Relaxed structures from a DFT study of these cases, among others:
- the removal of one surface atom as Cu(g) on bare Cu(111)
- the reaction HI(g) → I(surface) + 1/2 H2(g) on initially bare Cu(111), after adsorbing 1.5 I per nm²
- the removal of one surface atom as CuI(g) on initially bare Cu(111), after adsorbing 1.5 I per nm²
- the reaction 1/2 I2(g) → I(surface) on initially bare Cu(111), after adsorbing 1.5 I per nm²
- the reaction I(g) → I(surface) on initially bare Cu(111), after adsorbing 1.5 I per nm²
- the removal of one surface atom as Cu(g) on initially bare Cu(111), after adsorbing 1.5 I per nm²
- the removal of one surface atom as CuI2(g) on initially bare Cu(111), after adsorbing 4.6 I per nm²
- the removal of one surface atom as CuI(g) on initially bare Cu(111), after adsorbing 4.6 I per nm²

They can include metastable forms and reference structures, such as a clean host or a free molecule. Learned potentials proposed many of the starting structures, and made any amorphous part.

A coverage's candidates (Cu60I), relaxed in r2SCAN+rVV10 with the first 24 atoms held:
61
Lattice="8.7209 0 0 -4.3605 7.5525 0 0 0 28" pbc="T T F"
Cu 2.907 0 2
Cu 7.267 0 2
Cu 0.727 1.259 2
Cu 5.087 1.259 2
Cu -1.454 2.518 2
Cu 2.907 2.518 2
Cu 0.727 3.776 2
Cu 5.087 3.776 2
Cu -1.454 5.035 2
Cu 2.907 5.035 2
Cu -3.634 6.294 2
Cu 0.727 6.294 2
Cu 1.454 0 4.056
Cu 5.814 0 4.056
Cu -0.727 1.259 4.056
Cu 3.634 1.259 4.056
Cu 1.453 2.518 4.056
Cu 5.814 2.518 4.056
Cu -0.727 3.776 4.056
Cu 3.634 3.776 4.056
Cu -2.907 5.035 4.056
Cu 1.453 5.035 4.056
Cu -0.727 6.294 4.056
Cu 3.634 6.294 4.056
Cu 2.18 1.257 6.105
Cu 6.534 1.256 6.105
Cu -0.003 2.513 6.104
Cu 4.355 2.513 6.104
Cu 2.18 3.769 6.104
Cu 6.534 3.771 6.105
Cu 0.002 5.027 6.105
Cu 4.359 5.032 6.104
Cu -2.181 6.294 6.106
Cu 2.18 6.284 6.105
Cu -0.001 7.547 6.104
Cu -4.359 7.552 6.106
Cu 7.259 2.507 8.146
Cu -1.458 5.025 8.136
Cu 0.724 6.28 8.146
Cu 5.085 6.288 8.149
Cu 2.902 7.542 8.136
Cu 2.907 0.002 8.166
Cu 0.73 1.258 8.166
Cu 5.07 1.251 8.165
Cu 2.903 2.508 8.175
Cu 0.73 3.757 8.165
Cu 5.071 3.765 8.165
Cu 2.907 5.014 8.165
Cu 3.652 1.218 10.229
Cu 7.977 1.249 10.179
Cu 1.41 2.512 10.229
Cu 5.833 2.513 10.18
Cu -0.744 3.775 10.178
Cu 3.652 3.807 10.23
Cu -2.897 5.041 10.181
Cu 1.442 5.048 10.18
Cu -0.724 6.273 10.179
Cu 3.636 6.304 10.181
Cu -2.919 7.53 10.184
Cu 1.463 7.536 10.178
I 2.906 2.513 12.419

A coverage's candidates (Cu60I3), relaxed in r2SCAN+rVV10 with the first 24 atoms held:
63
Lattice="8.7209 0 0 -4.3605 7.5525 0 0 0 28" pbc="T T F"
Cu 2.907 0 2
Cu 7.267 0 2
Cu 0.727 1.259 2
Cu 5.087 1.259 2
Cu -1.454 2.518 2
Cu 2.907 2.518 2
Cu 0.727 3.776 2
Cu 5.087 3.776 2
Cu -1.454 5.035 2
Cu 2.907 5.035 2
Cu -3.634 6.294 2
Cu 0.727 6.294 2
Cu 1.454 0 4.056
Cu 5.814 0 4.056
Cu -0.727 1.259 4.056
Cu 3.634 1.259 4.056
Cu 1.453 2.518 4.056
Cu 5.814 2.518 4.056
Cu -0.727 3.776 4.056
Cu 3.634 3.776 4.056
Cu -2.907 5.035 4.056
Cu 1.453 5.035 4.056
Cu -0.727 6.294 4.056
Cu 3.634 6.294 4.056
Cu 8.717 0.003 6.103
Cu 2.174 1.252 6.103
Cu 6.537 1.259 6.106
Cu 0.004 2.513 6.104
Cu 4.358 2.513 6.106
Cu -2.179 3.773 6.106
Cu 2.183 3.773 6.106
Cu 0.004 5.034 6.103
Cu 4.357 5.035 6.106
Cu -2.184 6.287 6.106
Cu 2.174 6.295 6.104
Cu -0.003 7.544 6.103
Cu 5.083 3.77 8.128
Cu -1.461 7.541 8.15
Cu 7.261 0 8.151
Cu 5.078 1.238 8.16
Cu 0.723 1.253 8.192
Cu -1.442 2.509 8.16
Cu 2.893 2.5 8.16
Cu 0.73 3.771 8.151
Cu -1.442 5.031 8.16
Cu 2.894 5.041 8.16
Cu 0.723 6.288 8.192
Cu 5.077 6.302 8.16
Cu 5.801 0.012 10.211
Cu 3.648 1.284 10.201
Cu 7.983 1.272 10.212
Cu 1.47 2.513 10.211
Cu 5.799 2.536 10.153
Cu -0.764 3.773 10.203
Cu 3.657 3.773 10.153
Cu 1.469 5.033 10.211
Cu 5.799 5.009 10.153
Cu -0.737 6.274 10.209
Cu 3.649 6.26 10.203
Cu -2.92 7.534 10.209
I 2.931 0.042 12.408
I 0.668 3.769 12.41
I 2.931 7.498 12.41

A coverage's candidates (Cu60I4), relaxed in r2SCAN+rVV10 with the first 24 atoms held:
64
Lattice="8.7209 0 0 -4.3605 7.5525 0 0 0 28" pbc="T T F"
Cu 2.907 0 2
Cu 7.267 0 2
Cu 0.727 1.259 2
Cu 5.087 1.259 2
Cu -1.454 2.518 2
Cu 2.907 2.518 2
Cu 0.727 3.776 2
Cu 5.087 3.776 2
Cu -1.454 5.035 2
Cu 2.907 5.035 2
Cu -3.634 6.294 2
Cu 0.727 6.294 2
Cu 1.454 0 4.056
Cu 5.814 0 4.056
Cu -0.727 1.259 4.056
Cu 3.634 1.259 4.056
Cu 1.453 2.518 4.056
Cu 5.814 2.518 4.056
Cu -0.727 3.776 4.056
Cu 3.634 3.776 4.056
Cu -2.907 5.035 4.056
Cu 1.453 5.035 4.056
Cu -0.727 6.294 4.056
Cu 3.634 6.294 4.056
Cu 2.181 1.256 6.104
Cu 6.541 1.256 6.104
Cu -0.003 2.516 6.104
Cu 4.357 2.516 6.104
Cu 2.177 3.772 6.106
Cu 6.538 3.772 6.106
Cu 0 5.032 6.104
Cu 4.361 5.032 6.104
Cu -2.183 6.293 6.104
Cu 2.177 6.293 6.104
Cu -0.003 7.548 6.106
Cu 4.358 7.548 6.106
Cu 0.723 1.253 8.14
Cu 5.084 1.253 8.14
Cu -1.457 5.03 8.14
Cu 2.903 5.03 8.14
Cu 2.903 2.511 8.174
Cu 7.264 2.511 8.174
Cu 0.723 3.77 8.174
Cu 5.083 3.77 8.174
Cu 0.723 6.288 8.174
Cu 5.083 6.288 8.174
Cu -1.457 7.546 8.174
Cu 2.903 7.546 8.174
Cu 3.622 1.255 10.197
Cu 7.982 1.255 10.197
Cu 1.455 2.52 10.198
Cu 5.815 2.52 10.198
Cu -0.725 3.764 10.197
Cu 3.635 3.764 10.197
Cu 1.441 5.031 10.197
Cu 5.802 5.031 10.197
Cu -0.726 6.297 10.197
Cu 3.635 6.297 10.198
Cu -2.905 7.54 10.197
Cu 1.455 7.54 10.197
I 0.722 1.251 12.402
I 5.082 1.251 12.402
I -1.458 5.027 12.402
I 2.902 5.027 12.402

A coverage's candidates (Cu60I6), relaxed in r2SCAN+rVV10 with the first 24 atoms held:
66
Lattice="8.7209 0 0 -4.3605 7.5525 0 0 0 28" pbc="T T F"
Cu 2.907 0 2
Cu 7.267 0 2
Cu 0.727 1.259 2
Cu 5.087 1.259 2
Cu -1.454 2.518 2
Cu 2.907 2.518 2
Cu 0.727 3.776 2
Cu 5.087 3.776 2
Cu -1.454 5.035 2
Cu 2.907 5.035 2
Cu -3.634 6.294 2
Cu 0.727 6.294 2
Cu 1.454 0 4.056
Cu 5.814 0 4.056
Cu -0.727 1.259 4.056
Cu 3.634 1.259 4.056
Cu 1.453 2.518 4.056
Cu 5.814 2.518 4.056
Cu -0.727 3.776 4.056
Cu 3.634 3.776 4.056
Cu -2.907 5.035 4.056
Cu 1.453 5.035 4.056
Cu -0.727 6.294 4.056
Cu 3.634 6.294 4.056
Cu 8.71 0.001 6.1
Cu 2.177 1.254 6.105
Cu 6.535 1.258 6.098
Cu -0.002 2.512 6.124
Cu 4.355 2.51 6.124
Cu -2.178 3.776 6.09
Cu 2.181 3.771 6.098
Cu 0.006 5.026 6.099
Cu 4.359 5.036 6.088
Cu -2.185 6.285 6.116
Cu 2.176 6.291 6.123
Cu -0.004 7.548 6.103
Cu 5.086 3.779 8.134
Cu 2.912 5.02 8.147
Cu 2.909 0.003 8.171
Cu 7.249 0.015 8.181
Cu 0.737 1.239 8.179
Cu 5.064 1.235 8.176
Cu 2.896 2.486 8.184
Cu 7.251 2.514 8.153
Cu 0.746 3.766 8.179
Cu -1.439 5.018 8.159
Cu 0.704 6.295 8.173
Cu 5.067 6.298 8.154
Cu 5.828 2.517 10.149
Cu 1.452 0.002 10.192
Cu 5.764 0.047 10.231
Cu 7.99 1.245 10.199
Cu 1.509 2.498 10.233
Cu -0.728 3.778 10.203
Cu 3.619 3.794 10.157
Cu 1.442 5.025 10.183
Cu 5.793 5 10.155
Cu -0.715 6.294 10.194
Cu 3.644 6.295 10.195
I 4.097 2.065 11.993
I -2.229 6.175 12.327
I -0.057 2.482 12.405
I 2.185 6.223 12.357
Cu 4.363 2.346 14.71
I 4.38 4.714 15.147
I -0.003 7.544 15.24

A coverage's candidates (Cu60I6), relaxed in r2SCAN+rVV10 with the first 24 atoms held:
66
Lattice="8.7209 0 0 -4.3605 7.5525 0 0 0 28" pbc="T T F"
Cu 2.907 0 2
Cu 7.267 0 2
Cu 0.727 1.259 2
Cu 5.087 1.259 2
Cu -1.454 2.518 2
Cu 2.907 2.518 2
Cu 0.727 3.776 2
Cu 5.087 3.776 2
Cu -1.454 5.035 2
Cu 2.907 5.035 2
Cu -3.634 6.294 2
Cu 0.727 6.294 2
Cu 1.454 0 4.056
Cu 5.814 0 4.056
Cu -0.727 1.259 4.056
Cu 3.634 1.259 4.056
Cu 1.453 2.518 4.056
Cu 5.814 2.518 4.056
Cu -0.727 3.776 4.056
Cu 3.634 3.776 4.056
Cu -2.907 5.035 4.056
Cu 1.453 5.035 4.056
Cu -0.727 6.294 4.056
Cu 3.634 6.294 4.056
Cu 8.71 -0.001 6.099
Cu 2.179 1.252 6.105
Cu 6.535 1.258 6.093
Cu -0.001 2.51 6.124
Cu 4.36 2.513 6.123
Cu -2.178 3.779 6.089
Cu 2.182 3.772 6.093
Cu 0.004 5.027 6.099
Cu 4.361 5.039 6.092
Cu -2.185 6.288 6.12
Cu 2.173 6.288 6.122
Cu -0.005 7.548 6.107
Cu 7.248 2.512 8.143
Cu 5.093 3.783 8.142
Cu 2.909 5.018 8.15
Cu 2.909 0.007 8.187
Cu 7.245 0.008 8.166
Cu 0.742 1.236 8.176
Cu 5.066 1.239 8.178
Cu 2.903 2.49 8.167
Cu 0.749 3.766 8.171
Cu -1.441 5.024 8.159
Cu 0.699 6.292 8.181
Cu 5.067 6.301 8.165
Cu 3.627 3.791 10.148
Cu 5.762 0.043 10.22
Cu 7.983 1.229 10.173
Cu 1.53 2.493 10.218
Cu 5.833 2.515 10.162
Cu -0.731 3.776 10.177
Cu 1.436 5.014 10.198
Cu 5.798 5.009 10.169
Cu -0.727 6.289 10.21
Cu 3.629 6.289 10.194
Cu -2.916 7.552 10.213
I 4.074 2.075 12.001
I -0.057 2.482 12.326
I -2.252 6.169 12.384
I 2.159 6.259 12.373
Cu 4.282 2.832 14.581
I 6.515 2.187 15.224
I 2.084 3.62 15.184

A coverage's candidates (Cu60I9, net moment 0.8 μB), relaxed in r2SCAN+rVV10 with the first 24 atoms held:
69
Lattice="8.7209 0 0 -4.3605 7.5525 0 0 0 28" pbc="T T F"
Cu 2.907 0 2
Cu 7.267 0 2
Cu 0.727 1.259 2
Cu 5.087 1.259 2
Cu -1.454 2.518 2
Cu 2.907 2.518 2
Cu 0.727 3.776 2
Cu 5.087 3.776 2
Cu -1.454 5.035 2
Cu 2.907 5.035 2
Cu -3.634 6.294 2
Cu 0.727 6.294 2
Cu 1.454 0 4.056
Cu 5.814 0 4.056
Cu -0.727 1.259 4.056
Cu 3.634 1.259 4.056
Cu 1.453 2.518 4.056
Cu 5.814 2.518 4.056
Cu -0.727 3.776 4.056
Cu 3.634 3.776 4.056
Cu -2.907 5.035 4.056
Cu 1.453 5.035 4.056
Cu -0.727 6.294 4.056
Cu 3.634 6.294 4.056
Cu 2.175 1.249 6.088
Cu 6.539 1.253 6.099
Cu -0.013 2.522 6.103
Cu 4.369 2.507 6.107
Cu -2.179 3.774 6.106
Cu 2.172 3.779 6.104
Cu -0.005 5.039 6.107
Cu 4.351 5.028 6.094
Cu -2.185 6.283 6.105
Cu 2.178 6.289 6.106
Cu 0.003 7.545 6.123
Cu 4.345 7.539 6.119
Cu 0.685 1.258 8.104
Cu 2.919 2.536 8.1
Cu 5.079 3.767 8.147
Cu -1.455 7.52 8.123
Cu 5.093 1.242 8.193
Cu 7.258 2.509 8.185
Cu 0.705 3.777 8.153
Cu -1.457 5.036 8.192
Cu 2.891 5.024 8.186
Cu 0.734 6.286 8.197
Cu 5.074 6.274 8.16
Cu 2.884 7.546 8.19
Cu -0.7 1.265 10.218
Cu 5.852 2.478 10.187
Cu 3.607 3.719 10.211
Cu -0.74 3.797 10.232
Cu 1.421 5.006 10.227
Cu 5.795 5.028 10.179
Cu 3.608 6.217 10.181
Cu -0.753 6.326 10.223
I 2.171 1.307 10.274
Cu 1.476 7.54 10.299
I 0.745 3.684 12.386
I 5.185 3.702 12.352
I 3.753 7.434 12.388
I -0.064 7.358 12.511
Cu 0.418 5.484 14.309
I 2.597 5.344 15.601
I -1.733 5.457 15.658
Cu 2.67 0.401 15.797
Cu 2.615 2.856 15.791
I 0.446 1.584 15.888
I 4.835 1.69 16.002
